Relaxed crystal structures

BiAuO3 (Pnma), relaxed in HSE06+D3:
{"group": "Pnma", "cell": {"a": 7.4, "b": 6.922, "c": 5.559}, "sites": [["Bi", "4c", 0.0898, 0.25, 0.4842], ["Au", "4a", 0, 0, 0], ["O", "4c", 0.4345, 0.25, 0.6548], ["O", "8d", 0.1178, 0.5486, 0.6875]]}

PbPdO3 (R-3), relaxed in HSE06+D3:
{"group": "R-3", "cell": {"a": 5.178, "c": 19.298}, "sites": [["Pb", "6c", 0, 0, 0.1151], ["Pd", "6c", 0, 0, 0.3334], ["O", "18f", 0.3652, -0.0002, 0.0562]]}

BiRhO3 (R-3), relaxed in HSE06+D3:
{"group": "R-3", "cell": {"a": 5.241, "c": 17.649}, "sites": [["Bi", "6c", 0, 0, 0.1151], ["Rh", "6c", 0, 0, 0.3339], ["O", "18f", 0.3594, 0.0016, 0.0627]]}

PdSiO3 (Pmma), relaxed in HSE06+D3:
{"group": "Pmma", "cell": {"a": 7.284, "b": 2.903, "c": 5.599}, "sites": [["Pd", "2c", 0, 0, 0.5], ["Si", "2f", 0.25, 0.5, 0.109], ["O", "2e", 0.25, 0, 0.9717], ["O", "4j", 0.0634, 0.5, 0.2709]]}

PdSeO3 (P21/m), relaxed in HSE06+D3:
{"group": "P2_1/m", "cell": {"a": 5.808, "b": 6.533, "c": 3.92, "beta": 86.44}, "sites": [["Pd", "2a", 0, 0, 0], ["Se", "2e", 0.6661, 0.25, 0.5433], ["O", "2e", 0.9409, 0.25, 0.7202], ["O", "4f", 0.7083, 0.046, 0.2868]]}

PtSeO3 (P21/m), relaxed in HSE06+D3:
{"group": "P2_1/m", "cell": {"a": 5.219, "b": 6.741, "c": 4.111, "beta": 91.76}, "sites": [["Pt", "2a", 0, 0, 0], ["Se", "2e", 0.6446, 0.25, 0.5073], ["O", "2e", 0.9429, 0.25, 0.7399], ["O", "4f", 0.6976, 0.0522, 0.272]]}

PtTeO3 (Pnma), relaxed in HSE06+D3:
{"group": "Pnma", "cell": {"a": 7.72, "b": 6.72, "c": 5.302}, "sites": [["Te", "4c", 0.0546, 0.25, 0.4777], ["Pt", "4a", 0, 0, 0], ["O", "4c", 0.4353, 0.25, 0.6886], ["O", "8d", 0.1091, 0.5584, 0.6659]]}

PtSeO3 (C2/m), relaxed in HSE06+D3:
{"group": "C2/m", "cell": {"a": 7.035, "b": 6.895, "c": 7.048, "beta": 121.44}, "sites": [["Pt", "4e", 0.25, 0.25, 0], ["Se", "4i", 0.1895, 0, 0.3641], ["O", "4i", 0.2397, 0, 0.1399], ["O", "8j", 0.5243, 0.3054, 0.2943]]}

AuPO3 (Pmma), relaxed in r2SCAN+rVV10:
{"group": "Pmma", "cell": {"a": 6.024, "b": 2.718, "c": 8.03}, "sites": [["Au", "2d", 0, 0.5, 0.5], ["P", "2f", 0.25, 0.5, 0.1512], ["O", "2e", 0.25, 0, 0.0357], ["O", "4j", 0.0339, 0.5, 0.2436]]}

PtTeO3 (C2/m), relaxed in HSE06+D3:
{"group": "C2/m", "cell": {"a": 8.549, "b": 6.84, "c": 5.901, "beta": 131.2}, "sites": [["Pt", "4e", 0.25, 0.25, 0], ["Te", "4i", 0.2544, 0, 0.5162], ["O", "4i", 0.2855, 0, 0.2126], ["O", "8j", 0.5541, 0.2946, 0.3171]]}

PtSeO3 (C2/m), relaxed in r2SCAN+rVV10:
{"group": "C2/m", "cell": {"a": 9.045, "b": 8.546, "c": 3.731, "beta": 101.98}, "sites": [["Pt", "4g", 0, 0.1849, 0], ["Se", "4i", 0.3389, 0, 0.1365], ["O", "4i", 0.1422, 0, 0.1414], ["O", "8j", 0.3422, 0.1513, 0.8351]]}

PtCO3 (P21/m), relaxed in HSE06+D3:
{"group": "P2_1/m", "cell": {"a": 4.337, "b": 6.335, "c": 4.487, "beta": 99.97}, "sites": [["Pt", "2a", 0, 0, 0], ["C", "2e", 0.7767, 0.25, 0.4503], ["O", "2e", 0.8179, 0.25, 0.7505], ["O", "4f", 0.7524, 0.0724, 0.3238]]}

PdCO3 (P21/m), relaxed in HSE06+D3:
{"group": "P2_1/m", "cell": {"a": 4.203, "b": 6.482, "c": 4.44, "beta": 101.93}, "sites": [["Pd", "2a", 0, 0, 0], ["C", "2e", 0.7742, 0.25, 0.445], ["O", "2e", 0.8304, 0.25, 0.7481], ["O", "4f", 0.7417, 0.0766, 0.3143]]}

PdCO3 (Pnma), relaxed in r2SCAN+rVV10:
{"group": "Pnma", "cell": {"a": 8.319, "b": 6.309, "c": 4.484}, "sites": [["Pd", "4a", 0, 0, 0], ["C", "4c", 0.8836, 0.25, 0.4885], ["O", "4c", 0.9024, 0.25, 0.7833], ["O", "8d", 0.8705, 0.0702, 0.3661]]}

AuBO3 (P21/m), relaxed in r2SCAN+rVV10:
{"group": "P2_1/m", "cell": {"a": 4.037, "b": 6.666, "c": 4.455, "beta": 101.17}, "sites": [["Au", "2a", 0, 0, 0], ["B", "2e", 0.7641, 0.25, 0.4384], ["O", "2e", 0.8483, 0.25, 0.7643], ["O", "4f", 0.7196, 0.067, 0.3051]]}

PdCO3 (P-3m1), relaxed in r2SCAN+rVV10:
{"group": "P-3m1", "cell": {"a": 9.352, "c": 5.836}, "sites": [["Pd", "6i", 0.4584, 0.5416, 0.1852], ["C", "6i", 0.208, 0.792, 0.8192], ["O", "6i", 0.2326, 0.7674, 0.0381], ["O", "12j", 0.3108, 0.3904, 0.7117]]}
